Relaxed crystal structures

DyPdZn (P-62m), relaxed in r2SCAN:
{"group": "P-62m", "cell": {"a": 7.261, "c": 3.795}, "sites": [["Dy", "3f", 0.404, 0, 0], ["Pd", "1a", 0, 0, 0], ["Pd", "2d", "1/3", "2/3", 0.5], ["Zn", "3g", 0.7489, 0, 0.5]]}

DyPdAl (P-62m), relaxed in r2SCAN:
{"group": "P-62m", "cell": {"a": 7.195, "c": 3.949}, "sites": [["Dy", "3f", 0.4168, 0, 0], ["Pd", "1a", 0, 0, 0], ["Pd", "2d", "1/3", "2/3", 0.5], ["Al", "3g", 0.762, 0, 0.5]]}

DyPdTl (P-62m), relaxed in r2SCAN:
{"group": "P-62m", "cell": {"a": 7.791, "c": 3.753}, "sites": [["Dy", "3f", 0.4026, 0, 0], ["Pd", "1a", 0, 0, 0], ["Pd", "2d", "1/3", "2/3", 0.5], ["Tl", "3g", 0.7317, 0, 0.5]]}

DyPdPb (P-62m), relaxed in r2SCAN:
{"group": "P-62m", "cell": {"a": 7.799, "c": 3.833}, "sites": [["Dy", "3f", 0.3981, 0, 0], ["Pd", "1a", 0, 0, 0], ["Pd", "2d", "1/3", "2/3", 0.5], ["Pb", "3g", 0.7313, 0, 0.5]]}

Dy3Pd3Pb3H (P-62c), no spin, relaxed in r2SCAN:
{"group": "P-62c", "cell": {"a": 7.643, "c": 8.062}, "sites": [["Dy", "6h", 0.4081, 0.0111, 0.25], ["Pd", "2b", 0, 0, 0.25], ["Pd", "4f", "1/3", "2/3", 0.0127], ["Pb", "6g", 0.7369, 0, 0], ["H", "2c", "1/3", "2/3", 0.25]]}

PrPdCd (P-62m), relaxed in r2SCAN:
{"group": "P-62m", "cell": {"a": 7.732, "c": 4.045}, "sites": [["Pr", "3f", 0.4082, 0, 0], ["Pd", "1a", 0, 0, 0], ["Pd", "2d", "1/3", "2/3", 0.5], ["Cd", "3g", 0.7505, 0, 0.5]]}

NdPdCd (P-62m), relaxed in r2SCAN:
{"group": "P-62m", "cell": {"a": 7.698, "c": 4.013}, "sites": [["Nd", "3f", 0.4074, 0, 0], ["Pd", "1a", 0, 0, 0], ["Pd", "2d", "1/3", "2/3", 0.5], ["Cd", "3g", 0.7491, 0, 0.5]]}

ErPdPb (P-62m), relaxed in r2SCAN:
{"group": "P-62m", "cell": {"a": 7.774, "c": 3.795}, "sites": [["Er", "3f", 0.3971, 0, 0], ["Pd", "1a", 0, 0, 0], ["Pd", "2d", "1/3", "2/3", 0.5], ["Pb", "3g", 0.7299, 0, 0.5]]}

TbPdTl (P-62m), relaxed in r2SCAN:
{"group": "P-62m", "cell": {"a": 7.806, "c": 3.775}, "sites": [["Tb", "3f", 0.4029, 0, 0], ["Pd", "1a", 0, 0, 0], ["Pd", "2d", "1/3", "2/3", 0.5], ["Tl", "3g", 0.7324, 0, 0.5]]}
